Relaxed structures: C2/m TiO(20-1) on Im-3m W(100)

3 cells of TiO(20-1) on 8 of W(100), with [1-32] along [01-1]; the film is strained by +2.0% and +0.7% in the plane and −1.0% along its normal. The learned potential PET-MAD placed the film on the substrate, for up to three pairs of terminations. DFT then relaxed up to 6 Å on each side of the interface, with the rest of the substrate held and the rest of the film rigid, and the same atoms of each slab alone.

The interface (45 O, 45 Ti and 64 W atoms), relaxed in r2SCAN+rVV10:
154
Lattice="6.3177 6.3177 0 -6.3177 6.3177 0 0 0 38.4" pbc="T T F"
W -1.573 1.579 7.558
W -4.732 4.738 7.558
W -1.573 4.738 7.558
W 1.586 4.738 7.558
W -4.732 7.897 7.558
W -1.573 7.897 7.558
W 1.586 7.897 7.558
W -1.573 11.055 7.558
W -3.156 3.159 8.953
W 0.002 3.159 8.953
W -6.315 6.318 8.953
W -3.156 6.318 8.953
W 0.002 6.318 8.953
W 3.161 6.318 8.953
W -3.156 9.477 8.953
W 0.002 9.477 8.953
W -1.579 1.579 10.604
W 1.58 1.579 10.604
W -4.738 4.738 10.604
W -1.579 4.738 10.604
W 1.58 4.738 10.604
W 4.739 4.738 10.604
W -1.579 7.897 10.604
W 1.58 7.897 10.604
W 0 0 12.148
W -3.159 3.159 12.148
W 0 3.159 12.148
W 3.159 3.159 12.148
W -3.159 6.318 12.148
W 0 6.318 12.148
W 3.159 6.318 12.148
W 0 9.476 12.148
W 1.577 4.738 13.729
W -1.575 11.056 13.747
W -4.735 4.738 13.764
W -1.583 4.738 13.753
W -4.739 7.889 13.751
W -1.581 7.898 13.756
W 1.578 7.905 13.751
W 4.736 7.896 13.757
W -0.013 3.146 15.285
W -3.159 3.164 15.316
W -6.317 6.316 15.315
W -3.159 6.312 15.316
W -0.013 6.331 15.286
W 3.163 6.329 15.305
W -3.154 9.465 15.306
W 0 9.477 15.316
W 1.558 4.736 16.815
W -1.592 4.738 16.932
W -4.737 7.865 16.934
W 1.582 7.929 16.935
W -1.53 11.055 16.901
W 1.578 11.056 16.943
W -1.59 7.899 16.96
W 4.725 7.895 16.959
W 0.124 3.177 18.352
W 3.044 3.324 18.389
W 3.042 6.144 18.388
W 0.135 6.295 18.355
W -3.15 3.152 18.46
W -3.146 6.328 18.459
W 6.247 6.321 18.475
W -0.071 9.472 18.481
Ti 1.228 4.722 20.327
O 3.296 4.741 20.31
Ti -4.892 7.431 20.358
Ti 1.423 8.43 20.424
Ti -0.953 11.062 20.403
Ti -0.892 2.683 20.65
Ti -2.837 4.742 20.557
Ti -0.884 6.801 20.646
O -2.912 6.856 20.584
O 3.407 8.948 20.59
Ti 3.639 6.909 20.735
O 5.686 6.905 20.686
Ti -2.671 8.89 20.74
O -0.629 8.907 20.686
O -0.853 4.74 20.963
Ti 1.472 2.682 22.625
Ti 1.47 6.783 22.613
O -5.04 6.883 22.591
O 1.267 8.916 22.63
O -0.617 11.06 22.57
Ti 1.482 11.113 22.637
O -0.659 2.645 22.729
O 1.22 4.738 22.66
O -2.89 4.751 22.701
O -0.656 6.835 22.73
O 3.474 6.754 22.725
O -2.841 9.041 22.727
Ti 5.508 6.832 22.847
Ti -0.803 8.973 22.85
Ti -0.9 4.74 22.966
O 1.337 2.635 24.719
Ti -2.895 4.744 24.734
Ti -5.036 6.849 24.728
O 1.337 6.848 24.707
Ti 3.461 6.841 24.73
Ti -2.857 8.961 24.732
Ti 1.276 8.952 24.738
O 1.329 11.041 24.713
Ti -0.759 11.06 24.709
Ti -0.791 2.616 24.757
Ti 1.297 4.735 24.776
O 3.413 4.742 24.807
O -2.926 6.86 24.798
Ti -0.788 6.864 24.757
O 3.39 8.943 24.798
Ti -0.745 4.74 26.632
Ti 5.573 6.846 26.632
Ti -0.745 8.952 26.632
O -0.869 2.634 26.764
O -2.878 4.746 26.772
O 1.287 4.729 26.771
O -5.03 6.835 26.771
O -0.869 6.846 26.764
O 3.439 6.852 26.772
O 1.287 8.941 26.771
O -2.878 8.958 26.772
O -0.869 11.058 26.764
Ti 3.317 4.745 26.904
Ti -3.001 6.851 26.904
Ti 3.317 8.957 26.904
O -0.795 4.742 28.74
O 5.522 6.848 28.74
O -0.795 8.954 28.74
Ti -0.881 2.636 28.828
O 1.269 2.633 28.835
Ti -2.881 4.735 28.836
Ti 1.304 4.737 28.822
Ti -5.014 6.843 28.822
Ti -0.881 6.848 28.828
O 1.269 6.845 28.835
Ti 3.436 6.841 28.836
Ti -2.881 8.947 28.836
Ti 1.304 8.949 28.822
Ti -0.881 11.06 28.828
O 1.269 11.056 28.835
Ti 3.531 4.747 30.735
Ti -2.786 6.853 30.735
Ti 3.531 8.959 30.735
Ti 1.121 2.617 30.791
Ti 1.121 6.829 30.791
Ti 1.121 11.041 30.791
O -0.801 2.627 30.868
O -3.105 4.734 30.878
O 1.404 4.738 30.89
O -4.914 6.843 30.89
O -0.801 6.839 30.868
O 3.213 6.84 30.878
O -3.105 8.946 30.878
O 1.404 8.949 30.89
O -0.801 11.051 30.868

The strained slab of C2/m TiO(20-1) alone (45 O and 45 Ti atoms), relaxed in r2SCAN+rVV10:
90
Lattice="6.3177 6.3177 0 -6.3177 6.3177 0 0 0 24" pbc="T T F"
O -0.597 4.755 6.818
O 3.54 4.755 6.762
O -2.777 6.861 6.762
O 5.721 6.861 6.816
O -0.597 8.967 6.817
O 3.54 8.965 6.762
Ti -0.638 2.648 7.113
Ti -2.753 4.755 7.148
Ti 1.51 4.754 7.131
Ti -4.807 6.86 7.13
Ti -0.639 6.861 7.113
Ti 1.511 8.963 7.13
Ti -0.638 11.073 7.112
Ti 3.568 6.861 7.152
Ti -2.751 8.968 7.15
Ti 1.531 2.648 8.908
Ti 1.531 6.86 8.909
Ti 1.532 11.072 8.908
Ti -0.733 4.754 8.986
Ti 5.587 6.86 8.985
Ti -0.732 8.966 8.986
O -0.63 2.649 9.077
O -2.759 4.755 9.082
O 1.381 4.754 9.11
O -4.935 6.86 9.11
O -0.63 6.86 9.077
O 3.559 6.861 9.083
O -2.759 8.967 9.083
O 1.382 8.966 9.11
O -0.629 11.072 9.077
O 1.427 2.648 11.035
O 1.427 6.86 11.036
O 1.427 11.072 11.035
Ti -0.696 2.649 11.1
Ti -2.748 4.756 11.087
Ti 1.379 4.754 11.14
Ti -4.939 6.86 11.139
Ti -0.696 6.861 11.1
Ti 3.569 6.862 11.088
Ti -2.748 8.968 11.088
Ti 1.379 8.966 11.14
Ti -0.696 11.073 11.1
O 3.502 4.757 11.158
O -2.816 6.863 11.158
O 3.502 8.969 11.158
Ti -0.635 4.755 12.992
Ti 5.682 6.861 12.992
Ti -0.635 8.967 12.992
O -0.76 2.65 13.124
O 1.397 4.744 13.13
O -2.769 4.762 13.132
O -4.921 6.85 13.13
O -0.76 6.861 13.124
O 3.549 6.868 13.132
O -2.769 8.974 13.132
O 1.397 8.956 13.13
O -0.76 11.073 13.124
Ti 3.426 4.76 13.264
Ti -2.892 6.866 13.264
Ti 3.426 8.972 13.264
O -0.686 4.757 15.099
O 5.632 6.863 15.099
O -0.686 8.969 15.099
O 1.378 2.648 15.195
Ti -0.771 2.652 15.188
Ti -2.772 4.751 15.196
Ti 1.413 4.753 15.182
Ti -4.904 6.859 15.182
Ti -0.771 6.864 15.188
O 1.378 6.86 15.195
Ti 3.546 6.856 15.196
Ti -2.772 8.962 15.196
Ti 1.413 8.965 15.182
Ti -0.771 11.076 15.188
O 1.378 11.072 15.195
Ti 3.641 4.762 17.094
Ti -2.677 6.868 17.094
Ti 3.641 8.974 17.094
O -0.691 2.643 17.228
Ti 1.23 2.633 17.15
O -2.995 4.749 17.238
O 1.513 4.753 17.249
Ti 1.23 6.845 17.15
O -4.805 6.859 17.249
O -0.691 6.855 17.228
O 3.322 6.855 17.238
O -2.995 8.961 17.238
O 1.513 8.965 17.249
O -0.691 11.066 17.228
Ti 1.23 11.057 17.15

The interface (45 O, 45 Ti and 64 W atoms), relaxed in r2SCAN+rVV10:
154
Lattice="6.3177 6.3177 0 -6.3177 6.3177 0 0 0 38.4" pbc="T T F"
W -1.573 1.579 7.513
W -4.732 4.738 7.513
W -1.573 4.738 7.513
W 1.586 4.738 7.513
W -4.732 7.897 7.513
W -1.573 7.897 7.513
W 1.586 7.897 7.513
W -1.573 11.055 7.513
W -3.156 3.159 8.909
W 0.002 3.159 8.909
W -6.315 6.318 8.909
W -3.156 6.318 8.909
W 0.002 6.318 8.909
W 3.161 6.318 8.909
W -3.156 9.477 8.909
W 0.002 9.477 8.909
W -1.579 1.579 10.559
W 1.58 1.579 10.559
W -4.738 4.738 10.559
W -1.579 4.738 10.559
W 1.58 4.738 10.559
W 4.739 4.738 10.559
W -1.579 7.897 10.559
W 1.58 7.897 10.559
W 0 0 12.103
W -3.159 3.159 12.103
W 0 3.159 12.103
W 3.159 3.159 12.103
W -3.159 6.318 12.103
W 0 6.318 12.103
W 3.159 6.318 12.103
W 0 9.476 12.103
W -1.581 1.581 13.706
W 1.58 1.579 13.705
W -1.579 4.741 13.713
W 1.579 4.74 13.702
W 4.739 4.739 13.706
W -1.581 7.899 13.71
W 1.58 7.897 13.71
W 1.581 11.053 13.713
W -0.003 6.322 15.249
W -3.16 3.159 15.26
W 0 3.164 15.271
W 3.153 3.161 15.261
W -3.162 6.318 15.258
W 3.16 6.317 15.265
W 0.002 9.479 15.25
W 0 12.627 15.272
W 1.562 1.588 16.886
W -1.561 4.744 16.892
W 1.562 4.744 16.882
W -1.584 7.905 16.858
W 1.581 7.891 16.867
W 4.754 7.873 16.89
W -1.562 11.049 16.898
W 1.552 11.049 16.898
W -3.051 3.135 18.338
W 3.127 3.172 18.344
W -3.259 6.313 18.342
W -0.06 0.099 18.443
W 0.041 3.114 18.429
W -0.045 6.334 18.356
W 3.184 6.301 18.371
W 0.036 9.512 18.379
Ti 1.586 4.936 19.972
Ti -1.715 10.719 20.115
O 0.026 1.551 20.205
Ti 4.312 7.829 20.201
Ti -4.26 7.889 20.249
Ti -1.778 5.565 20.271
O -3.921 5.84 20.45
Ti 1.96 10.186 20.365
O 2.757 3.431 20.466
O -2.199 3.627 20.476
O 3.448 6.003 20.545
O 0.117 6.11 20.506
O 0.02 9.859 20.464
O -2.221 7.616 20.71
O 2.273 8.323 20.742
O -1.965 10.106 22.343
Ti 0.227 1.586 22.446
O 0.121 3.664 22.442
O -1.954 5.718 22.433
Ti -1.939 7.918 22.442
O 4.356 7.903 22.369
Ti 2.252 3.628 22.512
Ti -1.991 3.658 22.549
Ti -4.11 5.787 22.496
Ti 0.208 5.786 22.476
Ti 4.135 5.857 22.523
Ti 2.192 7.958 22.535
Ti 0.118 10.061 22.506
O 0.048 12.153 22.482
O 0.107 7.926 22.619
Ti -4.004 7.904 24.342
Ti 2.293 5.799 24.366
Ti 2.281 10.021 24.351
O 0.166 1.586 24.505
O -2.018 3.677 24.528
O 2.128 3.695 24.543
O -4.2 5.802 24.532
O 0.162 5.792 24.524
O 4.302 5.816 24.521
O -2.009 7.898 24.519
O 0.135 10.025 24.534
Ti -0.008 3.69 24.584
O 2.103 7.91 24.573
Ti -0.023 12.128 24.605
Ti -0.024 7.909 24.708
Ti -2.025 3.695 26.534
O 2.172 5.805 26.477
Ti 4.293 5.801 26.534
O -4.146 7.911 26.477
Ti -2.025 7.907 26.534
O 2.172 10.017 26.477
Ti 0.051 1.587 26.554
Ti 2.128 3.699 26.572
Ti -4.19 5.804 26.572
O -2.067 5.803 26.61
Ti 0.051 5.799 26.554
Ti 2.128 7.91 26.572
O 4.251 7.909 26.61
O -2.067 10.014 26.61
Ti 0.051 10.011 26.554
O 0.034 1.592 28.581
O -2.016 3.694 28.582
O 2.164 3.696 28.586
O -4.154 5.802 28.586
O 0.034 5.803 28.581
O 4.302 5.8 28.582
O -2.016 7.906 28.582
O 2.164 7.908 28.586
O 0.034 10.015 28.581
Ti 0.113 3.7 28.663
Ti -2.116 5.801 28.731
Ti 0.113 7.912 28.663
Ti 4.202 7.907 28.731
Ti -2.116 10.013 28.731
Ti 0.113 12.124 28.663
Ti 2.151 3.695 30.517
Ti -4.167 5.801 30.517
Ti 2.151 7.907 30.517
Ti 0.101 1.59 30.556
Ti -2.107 3.685 30.578
Ti 0.101 5.802 30.556
Ti 4.211 5.791 30.578
Ti -2.107 7.897 30.578
Ti 0.101 10.013 30.556
O 0.01 3.698 30.879
O 2.188 5.802 30.897
O -4.13 7.908 30.897
O 0.01 7.909 30.879
O 2.188 10.014 30.897
O 0.01 12.121 30.879

The strained slab of C2/m TiO(20-1) alone (45 O and 45 Ti atoms), relaxed in r2SCAN+rVV10:
90
Lattice="6.3177 6.3177 0 -6.3177 6.3177 0 0 0 24" pbc="T T F"
O 0.159 1.593 6.761
O -2.088 3.698 6.751
O 2.475 3.697 6.777
O -3.843 5.803 6.777
O 0.159 5.804 6.761
O 4.23 5.803 6.751
O -2.088 7.909 6.751
O 2.475 7.909 6.777
O 0.159 10.016 6.761
Ti -1.764 5.807 6.858
Ti 2.116 5.804 6.949
Ti -4.202 7.91 6.949
Ti 4.554 7.913 6.858
Ti -1.764 10.019 6.858
Ti 2.116 10.016 6.949
Ti 0.224 1.592 8.798
Ti -1.962 3.697 8.799
Ti 2.233 3.698 8.827
Ti -4.084 5.803 8.827
O -1.929 5.803 8.836
Ti 0.224 5.804 8.798
Ti 4.355 5.803 8.799
Ti -1.962 7.909 8.799
Ti 2.233 7.909 8.827
O 4.388 7.909 8.836
O -1.929 10.015 8.836
Ti 0.224 10.016 8.798
O 0.131 3.698 8.925
O 0.131 7.91 8.925
O 0.131 12.122 8.925
Ti 2.336 5.804 10.72
Ti -3.982 7.91 10.72
Ti 2.336 10.016 10.72
O 0.223 1.592 10.879
O -1.988 3.697 10.866
O 2.132 3.698 10.878
O -4.186 5.804 10.878
O 0.223 5.803 10.879
O 4.33 5.803 10.866
O -1.988 7.909 10.866
O 2.132 7.91 10.878
O 0.223 10.015 10.879
Ti -0.002 3.697 11.04
Ti -0.002 7.909 11.04
Ti -0.002 12.121 11.04
O 2.21 5.806 12.83
O -4.108 7.912 12.83
O 2.21 10.018 12.83
Ti 0.089 1.589 12.907
Ti -1.987 3.696 12.887
Ti 2.166 3.7 12.925
Ti -4.152 5.806 12.925
Ti 0.089 5.8 12.907
Ti 4.331 5.802 12.887
Ti -1.987 7.908 12.887
Ti 2.166 7.912 12.925
Ti 0.089 10.012 12.907
O -2.029 5.804 12.962
O 4.289 7.91 12.962
O -2.029 10.016 12.962
O 0.072 1.593 14.934
O -1.978 3.695 14.935
O 2.202 3.697 14.939
O -4.116 5.803 14.939
O 0.072 5.805 14.934
O 4.34 5.801 14.935
O -1.978 7.907 14.935
O 2.202 7.909 14.939
O 0.072 10.016 14.934
Ti 0.151 3.701 15.016
Ti 0.151 7.913 15.016
Ti 0.151 12.125 15.016
Ti -2.078 5.802 15.084
Ti 4.24 7.908 15.084
Ti -2.078 10.014 15.084
Ti 0.139 1.591 16.908
Ti -2.069 3.687 16.93
Ti 2.189 3.696 16.87
Ti -4.129 5.802 16.87
Ti 0.139 5.803 16.908
Ti 4.249 5.793 16.93
Ti -2.069 7.898 16.93
Ti 2.189 7.908 16.87
Ti 0.139 10.015 16.908
O 0.048 3.699 17.232
O 2.226 5.803 17.249
O -4.092 7.909 17.249
O 0.048 7.911 17.232
O 2.226 10.015 17.249
O 0.048 12.122 17.232
